Relaxed surfaces of Y3ScO6 (Ia-3)

Miller indices refer to the conventional cell with roughly a = 10.5 Å. A slab's termination, or an adsorbate's site, needn't be the most stable one. Unless it was free, the lattice is the bulk crystal's, which may come from another functional.

A (111) slab with H2O added as an adsorbate (2 H, 73 O, 12 Sc and 36 Y atoms), relaxed in r2SCAN with the first 40 atoms held:
123
Lattice="14.7379 0 0 7.3689 12.7634 0 0 0 23.3772" pbc="T T F"
O 5.693 3.3 6.489
O 9.03 3.28 6.489
O 7.379 6.181 6.49
O 7.557 0.048 6.765
O 3.63 6.191 6.764
O 10.914 6.521 6.766
O 14.954 6.329 6.911
O 12.74 9.409 6.912
O 16.514 9.786 6.911
O 16.591 3.554 6.999
O 9.518 9.377 7
O 18.098 12.592 6.999
Sc 7.367 4.253 7.245
Y 12.905 7.19 7.236
Y 16.793 7.582 7.235
Y 14.51 10.751 7.235
Y 5.842 1.3 7.345
Y 10.686 4.41 7.347
Y 5.572 7.05 7.346
Y 9.182 1.334 7.533
Y 3.931 4.141 7.533
Y 8.988 7.285 7.535
Sc 14.837 4.359 7.583
Sc 11.091 10.497 7.583
Sc 18.279 10.669 7.583
Y 12.538 0.843 7.718
Y 1.829 1.479 7.717
Y 7.734 10.437 7.719
O 14.388 2.106 7.821
O 20.453 11.407 7.823
O 9.37 12.008 7.82
O 12.836 4.951 8.045
O 18.765 8.641 8.045
O 12.605 11.931 8.044
O 3.922 1.913 8.327
O 11.116 2.442 8.329
O 7.06 8.407 8.33
O 7.326 2.334 8.53
O 5.723 5.248 8.53
O 9.051 5.179 8.532
O 16.36 7.503 9.401
O 13.056 7.605 9.401
O 14.793 10.417 9.402
O 15.064 4.346 9.607
O 10.969 10.307 9.607
O 18.175 10.872 9.607
O 9.448 0.832 9.86
O 12.7 0.794 9.887
O 1.707 1.366 9.888
O 3.368 4.164 9.863
O 9.288 7.769 9.862
O 7.695 10.601 9.889
Y 14.393 2.251 10.225
Y 13.143 5.44 10.211
Y 18.185 8.664 10.21
Y 20.326 11.338 10.222
Y 12.874 11.424 10.211
Y 9.488 11.932 10.228
Sc 3.685 2.132 10.439
Sc 11.05 2.126 10.437
Sc 7.365 8.492 10.444
Sc 14.733 8.509 10.438
Y 7.708 2.003 10.649
Y 9.148 5.676 10.649
Y 5.255 5.096 10.656
Y 16.596 5.593 10.659
Y 11.282 8.355 10.662
Y 16.328 11.578 10.663
O 4 0.093 11.018
O 5.659 2.896 10.993
O 12.656 3.418 11.015
O 9.407 3.451 10.985
O 7.049 6.415 10.994
O 5.441 9.248 11.019
O 11.303 6.148 11.265
O 18.5 6.718 11.275
O 14.408 12.671 11.268
O 14.678 6.599 11.473
O 16.416 9.414 11.474
O 13.111 9.514 11.474
O 14.776 1.916 12.345
O 9.009 11.762 12.348
O 20.418 11.838 12.342
O 10.988 1.809 12.548
O 3.443 2.343 12.55
O 7.659 8.604 12.556
O 16.865 5.084 12.831
O 10.703 8.376 12.829
O 16.633 12.066 12.833
O 9.039 5.601 13.026
O 7.712 2.151 13.051
O 5.366 5.026 13.053
Y 5.536 2.784 13.164
Y 9.567 3.407 13.156
Y 7.041 6.567 13.212
Y 3.435 0.11 13.343
Y 12.921 2.917 13.341
Sc 11.191 6.343 13.288
Sc 18.364 6.51 13.288
Y 5.743 9.74 13.324
Sc 14.632 12.661 13.292
Y 16.26 2.949 13.53
Y 9.157 9.958 13.533
Y 18.783 12.607 13.531
Y 14.954 6.264 13.639
Y 12.676 9.435 13.64
Y 16.563 9.827 13.639
Sc 22.104 12.762 13.631
O 5.51 0.704 13.877
O 11.378 4.423 13.877
O 5.176 7.658 13.944
O 12.956 7.233 13.967
O 16.722 7.606 13.965
O 14.515 10.69 13.965
O 14.546 4.203 14.11
O 18.557 10.496 14.112
O 11.098 10.823 14.118
O 1.671 0.95 14.388
O 13.074 0.97 14.388
O 7.346 10.833 14.389
H 6.03 7.317 15.312
O 6.875 6.877 15.658
H 7.162 7.333 16.451

A (111) slab with H2O added as an adsorbate (2 H, 73 O, 12 Sc and 36 Y atoms), relaxed in r2SCAN with the first 40 atoms held:
123
Lattice="14.7379 0 0 7.3689 12.7634 0 0 0 23.3772" pbc="T T F"
O 5.693 3.3 6.489
O 9.03 3.28 6.489
O 7.379 6.181 6.49
O 7.557 0.048 6.765
O 3.63 6.191 6.764
O 10.914 6.521 6.766
O 14.954 6.329 6.911
O 12.74 9.409 6.912
O 16.514 9.786 6.911
O 16.591 3.554 6.999
O 9.518 9.377 7
O 18.098 12.592 6.999
Sc 7.367 4.253 7.245
Y 12.905 7.19 7.236
Y 16.793 7.582 7.235
Y 14.51 10.751 7.235
Y 5.842 1.3 7.345
Y 10.686 4.41 7.347
Y 5.572 7.05 7.346
Y 9.182 1.334 7.533
Y 3.931 4.141 7.533
Y 8.988 7.285 7.535
Sc 14.837 4.359 7.583
Sc 11.091 10.497 7.583
Sc 18.279 10.669 7.583
Y 12.538 0.843 7.718
Y 1.829 1.479 7.717
Y 7.734 10.437 7.719
O 14.388 2.106 7.821
O 20.453 11.407 7.823
O 9.37 12.008 7.82
O 12.836 4.951 8.045
O 18.765 8.641 8.045
O 12.605 11.931 8.044
O 3.922 1.913 8.327
O 11.116 2.442 8.329
O 7.06 8.407 8.33
O 7.326 2.334 8.53
O 5.723 5.248 8.53
O 9.051 5.179 8.532
O 16.359 7.498 9.397
O 13.065 7.602 9.397
O 14.792 10.417 9.399
O 15.07 4.345 9.604
O 10.96 10.312 9.609
O 18.167 10.875 9.6
O 9.292 7.766 9.849
O 9.451 0.83 9.859
O 12.703 0.798 9.887
O 1.704 1.351 9.899
O 3.387 4.155 9.882
O 7.677 10.614 9.876
Y 14.397 2.258 10.206
Y 13.146 5.446 10.217
Y 18.173 8.658 10.201
Y 20.32 11.342 10.2
Y 12.867 11.425 10.211
Y 9.464 11.906 10.285
Sc 3.688 2.131 10.448
Sc 11.046 2.13 10.431
Sc 7.37 8.494 10.43
Sc 14.734 8.509 10.433
Y 7.706 1.999 10.647
Y 11.286 8.353 10.641
Y 5.295 5.115 10.684
Y 16.613 5.589 10.657
Y 9.142 5.676 10.656
Y 16.323 11.576 10.659
O 5.666 2.898 11.006
O 9.409 3.438 10.973
O 12.67 3.42 11.023
O 7.066 6.457 11.043
O 5.406 9.267 11.002
O 3.979 0.065 11.056
O 11.305 6.146 11.272
O 18.514 6.708 11.261
O 14.405 12.669 11.266
O 14.689 6.6 11.47
O 16.417 9.413 11.472
O 13.12 9.516 11.463
O 14.8 1.914 12.34
O 20.47 11.84 12.336
O 8.953 11.701 12.435
O 11.003 1.813 12.541
O 7.649 8.74 12.461
O 3.448 2.328 12.56
O 16.878 5.083 12.824
O 10.733 8.387 12.784
O 16.649 12.065 12.826
O 9.056 5.56 12.974
O 7.717 2.126 13.058
Y 9.562 3.402 13.147
O 5.409 5.027 13.111
Y 5.54 2.781 13.173
Y 5.697 9.701 13.238
Y 12.919 2.946 13.336
Sc 11.156 6.346 13.302
Sc 18.419 6.504 13.283
Y 7.137 6.7 13.314
Sc 14.636 12.662 13.289
Y 3.421 0.06 13.366
Sc 14.772 0.111 13.499
Y 16.289 2.981 13.53
Y 18.806 12.616 13.503
Y 14.969 6.278 13.631
Y 12.697 9.425 13.629
Y 16.576 9.825 13.634
Y 9.205 9.738 13.682
O 5.205 7.677 13.824
O 5.504 0.681 13.878
O 11.374 4.422 13.887
O 12.956 7.23 13.96
O 16.746 7.608 13.962
O 14.533 10.68 13.962
O 14.557 4.211 14.098
O 18.582 10.508 14.099
O 11.096 10.776 14.163
O 1.66 0.968 14.387
O 13.102 0.978 14.363
O 7.287 10.887 14.567
O 8.441 7.89 14.905
H 7.092 10.945 15.506
H 8.486 7.717 15.847

A (111) slab with NH3 added as an adsorbate (3 H, 1 N, 72 O, 12 Sc and 36 Y atoms), relaxed in r2SCAN with the first 40 atoms held:
124
Lattice="14.7379 0 0 7.3689 12.7634 0 0 0 23.3772" pbc="T T F"
O 5.693 3.3 6.489
O 9.03 3.28 6.489
O 7.379 6.181 6.49
O 7.557 0.048 6.765
O 3.63 6.191 6.764
O 10.914 6.521 6.766
O 14.954 6.329 6.911
O 12.74 9.409 6.912
O 16.514 9.786 6.911
O 16.591 3.554 6.999
O 9.518 9.377 7
O 18.098 12.592 6.999
Sc 7.367 4.253 7.245
Y 12.905 7.19 7.236
Y 16.793 7.582 7.235
Y 14.51 10.751 7.235
Y 5.842 1.3 7.345
Y 10.686 4.41 7.347
Y 5.572 7.05 7.346
Y 9.182 1.334 7.533
Y 3.931 4.141 7.533
Y 8.988 7.285 7.535
Sc 14.837 4.359 7.583
Sc 11.091 10.497 7.583
Sc 18.279 10.669 7.583
Y 12.538 0.843 7.718
Y 1.829 1.479 7.717
Y 7.734 10.437 7.719
O 14.388 2.106 7.821
O 20.453 11.407 7.823
O 9.37 12.008 7.82
O 12.836 4.951 8.045
O 18.765 8.641 8.045
O 12.605 11.931 8.044
O 3.922 1.913 8.327
O 11.116 2.442 8.329
O 7.06 8.407 8.33
O 7.326 2.334 8.53
O 5.723 5.248 8.53
O 9.051 5.179 8.532
O 16.362 7.499 9.403
O 13.053 7.6 9.397
O 14.794 10.404 9.397
O 15.062 4.35 9.605
O 10.964 10.31 9.603
O 18.183 10.865 9.608
O 9.46 0.829 9.867
O 12.704 0.798 9.892
O 1.7 1.366 9.885
O 3.361 4.162 9.864
O 9.291 7.751 9.866
O 7.699 10.595 9.894
Y 14.39 2.251 10.202
Y 13.153 5.442 10.208
Y 18.197 8.658 10.211
Y 20.324 11.344 10.237
Y 12.879 11.426 10.209
Y 9.486 11.938 10.224
Sc 3.692 2.135 10.445
Sc 7.375 8.491 10.449
Sc 14.747 8.515 10.435
Sc 11.005 2.152 10.468
Y 7.709 2.002 10.648
Y 11.288 8.364 10.617
Y 5.252 5.081 10.656
Y 9.157 5.63 10.663
Y 16.6 5.593 10.666
Y 16.337 11.573 10.659
O 3.997 0.092 11.018
O 5.642 2.89 10.988
O 9.392 3.44 11.006
O 12.656 3.427 11.031
O 7.062 6.389 11.022
O 5.453 9.242 11.023
O 11.314 6.152 11.283
O 18.5 6.707 11.274
O 14.413 12.64 11.252
O 14.676 6.601 11.477
O 16.42 9.405 11.471
O 13.109 9.509 11.466
O 14.786 1.92 12.331
O 9.001 11.773 12.345
O 20.394 11.838 12.36
O 10.989 1.856 12.611
O 3.444 2.346 12.563
O 7.681 8.591 12.566
O 16.849 5.082 12.843
O 10.704 8.397 12.799
O 16.651 12.057 12.819
O 7.672 2.077 12.928
O 5.368 5.01 13.044
O 9.119 5.638 13.062
Y 5.561 2.772 13.178
Y 7.025 6.549 13.198
Sc 11.122 6.478 13.239
Y 3.442 0.119 13.339
Y 12.957 2.838 13.275
Sc 18.39 6.514 13.295
Y 5.74 9.722 13.344
Sc 14.648 12.679 13.273
Y 9.454 3.35 13.372
Y 16.264 2.955 13.537
Y 9.153 9.977 13.526
Y 14.957 6.267 13.632
Y 12.7 9.458 13.635
Y 16.571 9.825 13.64
Y 18.763 12.614 13.577
Sc 7.376 12.746 13.627
O 5.513 0.688 13.875
O 5.231 7.625 13.874
O 12.922 7.229 13.98
O 16.728 7.602 13.961
O 14.528 10.679 13.957
O 14.496 4.201 14.103
O 11.444 4.476 14.131
O 18.56 10.491 14.13
O 11.106 10.819 14.098
O 1.672 0.954 14.383
O 13.104 0.968 14.379
O 7.355 10.832 14.387
H 11.895 4.631 14.97
N 8.711 3.081 15.473
H 8.003 2.433 15.806
H 9.092 3.504 16.315

A (111) slab with NH3 added as an adsorbate (3 H, 1 N, 72 O, 12 Sc and 36 Y atoms), relaxed in r2SCAN with the first 40 atoms held:
124
Lattice="14.7379 0 0 7.3689 12.7634 0 0 0 23.3772" pbc="T T F"
O 5.693 3.3 6.489
O 9.03 3.28 6.489
O 7.379 6.181 6.49
O 7.557 0.048 6.765
O 3.63 6.191 6.764
O 10.914 6.521 6.766
O 14.954 6.329 6.911
O 12.74 9.409 6.912
O 16.514 9.786 6.911
O 16.591 3.554 6.999
O 9.518 9.377 7
O 18.098 12.592 6.999
Sc 7.367 4.253 7.245
Y 12.905 7.19 7.236
Y 16.793 7.582 7.235
Y 14.51 10.751 7.235
Y 5.842 1.3 7.345
Y 10.686 4.41 7.347
Y 5.572 7.05 7.346
Y 9.182 1.334 7.533
Y 3.931 4.141 7.533
Y 8.988 7.285 7.535
Sc 14.837 4.359 7.583
Sc 11.091 10.497 7.583
Sc 18.279 10.669 7.583
Y 12.538 0.843 7.718
Y 1.829 1.479 7.717
Y 7.734 10.437 7.719
O 14.388 2.106 7.821
O 20.453 11.407 7.823
O 9.37 12.008 7.82
O 12.836 4.951 8.045
O 18.765 8.641 8.045
O 12.605 11.931 8.044
O 3.922 1.913 8.327
O 11.116 2.442 8.329
O 7.06 8.407 8.33
O 7.326 2.334 8.53
O 5.723 5.248 8.53
O 9.051 5.179 8.532
O 16.36 7.502 9.401
O 13.052 7.604 9.402
O 14.792 10.415 9.4
O 15.064 4.349 9.605
O 10.969 10.304 9.607
O 18.178 10.872 9.609
O 9.448 0.833 9.859
O 12.7 0.799 9.888
O 1.708 1.364 9.885
O 3.364 4.16 9.86
O 9.288 7.767 9.863
O 7.693 10.604 9.89
Y 14.395 2.255 10.219
Y 13.142 5.441 10.211
Y 18.192 8.662 10.211
Y 20.323 11.349 10.248
Y 12.876 11.421 10.212
Y 9.49 11.931 10.226
Sc 3.683 2.125 10.436
Sc 11.053 2.122 10.439
Sc 7.366 8.512 10.439
Sc 14.736 8.507 10.435
Y 7.71 1.999 10.648
Y 5.245 5.084 10.648
Y 16.597 5.594 10.663
Y 9.147 5.676 10.65
Y 11.282 8.354 10.665
Y 16.33 11.574 10.658
O 4.002 0.092 11.015
O 5.659 2.887 10.986
O 12.654 3.42 11.011
O 9.405 3.456 10.989
O 7.038 6.417 10.988
O 5.446 9.252 11.019
O 11.297 6.143 11.271
O 18.504 6.711 11.269
O 14.408 12.669 11.269
O 14.678 6.599 11.474
O 16.415 9.407 11.468
O 13.112 9.512 11.476
O 14.783 1.924 12.333
O 9.014 11.76 12.343
O 20.415 11.844 12.369
O 3.444 2.339 12.546
O 7.672 8.612 12.548
O 10.99 1.811 12.551
O 16.867 5.084 12.831
O 10.707 8.373 12.835
O 16.631 12.052 12.82
O 7.716 2.143 13.052
O 5.369 5.005 13.053
O 9.02 5.608 13.057
Y 5.537 2.771 13.154
Y 9.567 3.404 13.158
Y 7 6.582 13.156
Y 3.435 0.109 13.342
Y 12.927 2.92 13.328
Sc 11.193 6.344 13.294
Sc 18.381 6.521 13.293
Y 5.742 9.74 13.342
Sc 14.637 12.655 13.293
Y 16.262 2.949 13.527
Y 9.161 9.965 13.534
Y 14.962 6.261 13.639
Y 12.678 9.433 13.641
Y 16.562 9.819 13.632
Y 18.729 12.619 13.589
Sc 22.098 12.76 13.618
O 5.513 0.698 13.881
O 11.375 4.42 13.886
O 5.217 7.637 13.882
O 12.958 7.228 13.971
O 16.73 7.602 13.971
O 14.517 10.685 13.973
O 14.548 4.203 14.113
O 18.551 10.473 14.116
O 11.104 10.823 14.119
O 1.676 0.951 14.383
O 13.114 0.997 14.4
O 7.356 10.836 14.399
N 10.936 0.277 16.085
H 11.871 0.696 16.094
H 18.381 12.123 16.51
H 10.328 0.833 16.672

A (111) slab with NH3 added as an adsorbate (3 H, 1 N, 72 O, 12 Sc and 36 Y atoms), relaxed in r2SCAN with the first 40 atoms held:
124
Lattice="14.7379 0 0 7.3689 12.7634 0 0 0 23.3772" pbc="T T F"
O 5.693 3.3 6.489
O 9.03 3.28 6.489
O 7.379 6.181 6.49
O 7.557 0.048 6.765
O 3.63 6.191 6.764
O 10.914 6.521 6.766
O 14.954 6.329 6.911
O 12.74 9.409 6.912
O 16.514 9.786 6.911
O 16.591 3.554 6.999
O 9.518 9.377 7
O 18.098 12.592 6.999
Sc 7.367 4.253 7.245
Y 12.905 7.19 7.236
Y 16.793 7.582 7.235
Y 14.51 10.751 7.235
Y 5.842 1.3 7.345
Y 10.686 4.41 7.347
Y 5.572 7.05 7.346
Y 9.182 1.334 7.533
Y 3.931 4.141 7.533
Y 8.988 7.285 7.535
Sc 14.837 4.359 7.583
Sc 11.091 10.497 7.583
Sc 18.279 10.669 7.583
Y 12.538 0.843 7.718
Y 1.829 1.479 7.717
Y 7.734 10.437 7.719
O 14.388 2.106 7.821
O 20.453 11.407 7.823
O 9.37 12.008 7.82
O 12.836 4.951 8.045
O 18.765 8.641 8.045
O 12.605 11.931 8.044
O 3.922 1.913 8.327
O 11.116 2.442 8.329
O 7.06 8.407 8.33
O 7.326 2.334 8.53
O 5.723 5.248 8.53
O 9.051 5.179 8.532
O 16.361 7.504 9.402
O 13.054 7.606 9.4
O 14.792 10.415 9.4
O 15.066 4.348 9.605
O 10.965 10.306 9.607
O 18.178 10.872 9.608
O 9.447 0.832 9.857
O 12.704 0.793 9.885
O 1.707 1.364 9.886
O 3.363 4.161 9.861
O 9.284 7.758 9.866
O 7.697 10.597 9.889
Y 14.394 2.25 10.218
Y 13.145 5.444 10.209
Y 18.19 8.663 10.212
Y 20.327 11.34 10.227
Y 12.874 11.423 10.211
Y 9.487 11.933 10.229
Sc 3.683 2.126 10.435
Sc 11.04 2.139 10.437
Sc 7.371 8.5 10.44
Sc 14.734 8.51 10.436
Y 5.245 5.083 10.648
Y 7.715 2.008 10.654
Y 16.597 5.596 10.663
Y 9.152 5.652 10.662
Y 11.277 8.354 10.659
Y 16.325 11.578 10.655
O 3.998 0.09 11.02
O 5.653 2.888 10.983
O 9.407 3.446 11.008
O 12.664 3.424 11.005
O 7.045 6.406 10.996
O 5.446 9.25 11.021
O 11.296 6.146 11.264
O 18.504 6.712 11.27
O 14.405 12.667 11.264
O 14.678 6.6 11.474
O 16.416 9.413 11.471
O 13.111 9.513 11.472
O 14.774 1.913 12.344
O 9.001 11.774 12.35
O 20.429 11.843 12.349
O 11.008 1.808 12.52
O 3.438 2.337 12.546
O 7.671 8.606 12.554
O 16.866 5.086 12.832
O 10.704 8.384 12.825
O 16.631 12.066 12.823
O 7.697 2.133 13.033
O 5.365 5.005 13.056
O 9.025 5.591 13.088
Y 5.535 2.771 13.152
Y 9.579 3.361 13.237
Y 7.006 6.571 13.163
Y 3.428 0.113 13.346
Y 12.93 2.925 13.304
Sc 11.19 6.35 13.285
Sc 18.381 6.521 13.293
Y 5.743 9.728 13.344
Sc 14.631 12.665 13.285
Y 16.261 2.953 13.526
Y 9.158 9.969 13.528
Y 18.772 12.61 13.504
Sc 14.726 0.001 13.639
Y 14.958 6.266 13.639
Y 12.677 9.44 13.637
Y 16.561 9.827 13.635
O 5.504 0.698 13.884
O 11.415 4.445 13.864
O 5.219 7.635 13.885
O 12.957 7.241 13.971
O 16.73 7.608 13.967
O 14.517 10.69 13.968
O 14.548 4.203 14.111
O 18.554 10.5 14.107
O 11.097 10.827 14.118
O 1.661 0.955 14.394
O 13.037 0.99 14.411
O 7.35 10.841 14.393
H 11.091 1.952 15.686
N 10.222 2.49 15.682
H 10.524 3.421 15.962
H 9.643 2.118 16.427

A (111) slab (72 O, 12 Sc and 36 Y atoms), relaxed in r2SCAN with the first 40 atoms held:
120
Lattice="14.7379 0 0 7.3689 12.7634 0 0 0 23.3772" pbc="T T F"
O 5.693 3.3 6.489
O 9.03 3.28 6.489
O 7.379 6.181 6.49
O 7.557 0.048 6.765
O 3.63 6.191 6.764
O 10.914 6.521 6.766
O 14.954 6.329 6.911
O 12.74 9.409 6.912
O 16.514 9.786 6.911
O 16.591 3.554 6.999
O 9.518 9.377 7
O 18.098 12.592 6.999
Sc 7.367 4.253 7.245
Y 12.905 7.19 7.236
Y 16.793 7.582 7.235
Y 14.51 10.751 7.235
Y 5.842 1.3 7.345
Y 10.686 4.41 7.347
Y 5.572 7.05 7.346
Y 9.182 1.334 7.533
Y 3.931 4.141 7.533
Y 8.988 7.285 7.535
Sc 14.837 4.359 7.583
Sc 11.091 10.497 7.583
Sc 18.279 10.669 7.583
Y 12.538 0.843 7.718
Y 1.829 1.479 7.717
Y 7.734 10.437 7.719
O 14.388 2.106 7.821
O 20.453 11.407 7.823
O 9.37 12.008 7.82
O 12.836 4.951 8.045
O 18.765 8.641 8.045
O 12.605 11.931 8.044
O 3.922 1.913 8.327
O 11.116 2.442 8.329
O 7.06 8.407 8.33
O 7.326 2.334 8.53
O 5.723 5.248 8.53
O 9.051 5.179 8.532
O 16.36 7.503 9.402
O 13.054 7.604 9.403
O 14.794 10.416 9.402
O 15.063 4.346 9.607
O 10.969 10.305 9.607
O 18.176 10.871 9.608
O 9.448 0.833 9.86
O 12.699 0.796 9.888
O 1.707 1.364 9.887
O 3.363 4.16 9.86
O 9.288 7.767 9.862
O 7.696 10.601 9.888
Y 14.393 2.252 10.226
Y 13.142 5.44 10.212
Y 18.19 8.661 10.212
Y 20.324 11.339 10.226
Y 12.876 11.422 10.211
Y 9.49 11.932 10.227
Sc 3.682 2.126 10.437
Sc 11.051 2.126 10.437
Sc 7.367 8.508 10.438
Sc 14.737 8.508 10.438
Y 7.709 2.001 10.648
Y 5.244 5.084 10.648
Y 9.148 5.677 10.65
Y 16.595 5.594 10.663
Y 11.283 8.354 10.664
Y 16.329 11.576 10.662
O 4.002 0.092 11.015
O 5.658 2.888 10.987
O 12.653 3.419 11.015
O 9.405 3.456 10.988
O 7.038 6.416 10.988
O 5.446 9.249 11.016
O 11.296 6.144 11.269
O 18.502 6.711 11.269
O 14.41 12.668 11.268
O 14.679 6.599 11.474
O 16.418 9.413 11.474
O 13.112 9.513 11.475
O 14.776 1.917 12.344
O 9.013 11.767 12.344
O 20.42 11.835 12.343
O 10.987 1.81 12.548
O 3.441 2.34 12.546
O 7.673 8.61 12.548
O 16.867 5.085 12.834
O 10.706 8.374 12.833
O 16.636 12.065 12.832
O 7.713 2.147 13.051
O 5.368 5.007 13.052
O 9.019 5.608 13.053
Y 5.536 2.773 13.156
Y 9.564 3.409 13.158
Y 7 6.579 13.157
Y 3.435 0.112 13.343
Y 12.92 2.918 13.342
Sc 11.194 6.346 13.293
Sc 18.38 6.522 13.292
Y 5.747 9.731 13.343
Sc 14.634 12.657 13.292
Y 16.26 2.951 13.529
Y 9.163 9.967 13.53
Y 18.786 12.605 13.532
Sc 14.735 0.001 13.632
Y 14.962 6.264 13.64
Y 12.68 9.434 13.641
Y 16.567 9.826 13.64
O 5.512 0.699 13.876
O 11.374 4.423 13.878
O 5.216 7.639 13.877
O 12.959 7.229 13.965
O 16.732 7.609 13.965
O 14.519 10.686 13.966
O 14.545 4.205 14.109
O 18.559 10.495 14.114
O 11.105 10.825 14.112
O 1.674 0.955 14.388
O 13.076 0.972 14.389
O 7.357 10.838 14.387

A (111) slab with F added as an adsorbate (1 F, 72 O, 12 Sc and 36 Y atoms, net moment 0.9 μB), relaxed in r2SCAN with the first 74 atoms held:
121
Lattice="14.7379 0 0 7.3689 12.7634 0 0 0 23.3772" pbc="T T F"
O 5.695 3.301 6.489
O 9.032 3.281 6.489
O 7.38 6.181 6.489
O 7.559 0.049 6.764
O 3.632 6.192 6.764
O 10.915 6.522 6.764
O 14.956 6.33 6.912
O 12.742 9.41 6.912
O 16.516 9.787 6.912
O 16.593 3.555 7
O 9.52 9.379 7
O 18.1 12.593 7
Sc 7.369 4.254 7.244
Y 12.907 7.191 7.236
Y 16.794 7.582 7.236
Y 14.512 10.753 7.236
Y 5.845 1.301 7.346
Y 10.689 4.411 7.346
Y 5.574 7.051 7.346
Y 9.184 1.335 7.533
Y 3.933 4.142 7.533
Y 8.99 7.286 7.533
Sc 14.839 4.36 7.584
Sc 11.095 10.496 7.584
Sc 18.28 10.671 7.584
Y 12.54 0.845 7.72
Y 1.83 1.481 7.72
Y 7.736 10.438 7.72
O 14.39 2.107 7.825
O 20.455 11.409 7.825
O 9.368 12.011 7.825
O 12.838 4.953 8.045
O 18.767 8.642 8.045
O 12.608 11.932 8.045
O 3.925 1.913 8.329
O 11.118 2.443 8.329
O 7.063 8.407 8.329
O 7.329 2.334 8.531
O 5.726 5.249 8.531
O 9.052 5.18 8.531
O 16.362 7.504 9.402
O 13.056 7.605 9.402
O 14.796 10.418 9.402
O 15.065 4.348 9.608
O 10.971 10.306 9.608
O 18.178 10.872 9.608
O 9.451 0.834 9.861
O 12.7 0.797 9.89
O 1.709 1.366 9.89
O 3.365 4.162 9.861
O 9.29 7.768 9.861
O 7.698 10.6 9.89
Y 14.395 2.253 10.228
Y 13.144 5.441 10.213
Y 18.192 8.662 10.213
Y 20.327 11.34 10.228
Y 12.878 11.423 10.213
Y 9.492 11.933 10.228
Sc 3.684 2.127 10.439
Sc 11.053 2.127 10.439
Sc 7.369 8.509 10.439
Sc 14.738 8.509 10.439
Y 7.712 2.001 10.649
Y 5.246 5.084 10.649
Y 9.149 5.678 10.649
Y 16.598 5.595 10.664
Y 11.284 8.355 10.664
Y 16.332 11.577 10.664
O 4.004 0.093 11.017
O 5.66 2.888 10.988
O 12.656 3.421 11.017
O 9.407 3.458 10.988
O 7.04 6.417 10.988
O 5.448 9.25 11.017
O 11.324 6.162 11.245
O 18.478 6.726 11.244
O 14.412 12.639 11.245
O 14.677 6.604 11.474
O 16.418 9.409 11.474
O 13.119 9.514 11.474
O 14.771 1.915 12.349
O 9.011 11.777 12.349
O 20.432 11.834 12.349
O 10.957 1.816 12.576
O 3.463 2.366 12.575
O 7.686 8.582 12.576
O 16.835 5.087 12.83
O 10.725 8.404 12.83
O 16.653 12.037 12.831
O 7.763 1.973 12.942
O 5.197 5.054 12.942
O 9.148 5.736 12.942
Y 5.67 2.849 13.222
Y 9.436 3.485 13.222
Y 7.001 6.429 13.222
Y 3.466 0.152 13.329
Y 12.874 2.926 13.329
Sc 11.172 6.344 13.259
Sc 18.396 6.503 13.259
Y 5.767 9.686 13.329
Sc 14.646 12.68 13.259
Y 16.26 2.965 13.526
Y 9.176 9.962 13.526
Y 18.777 12.599 13.526
Sc 0 0 13.601
Y 14.947 6.277 13.639
Y 12.701 9.444 13.639
Y 16.566 9.805 13.639
O 5.527 0.74 13.876
O 11.333 4.416 13.876
O 5.247 7.606 13.876
O 12.962 7.25 13.967
O 16.717 7.601 13.968
O 14.535 10.677 13.967
O 14.521 4.205 14.094
O 18.573 10.473 14.094
O 11.119 10.848 14.095
F 7.369 4.254 14.263
O 1.669 0.961 14.38
O 13.072 0.964 14.38
O 7.367 10.838 14.38
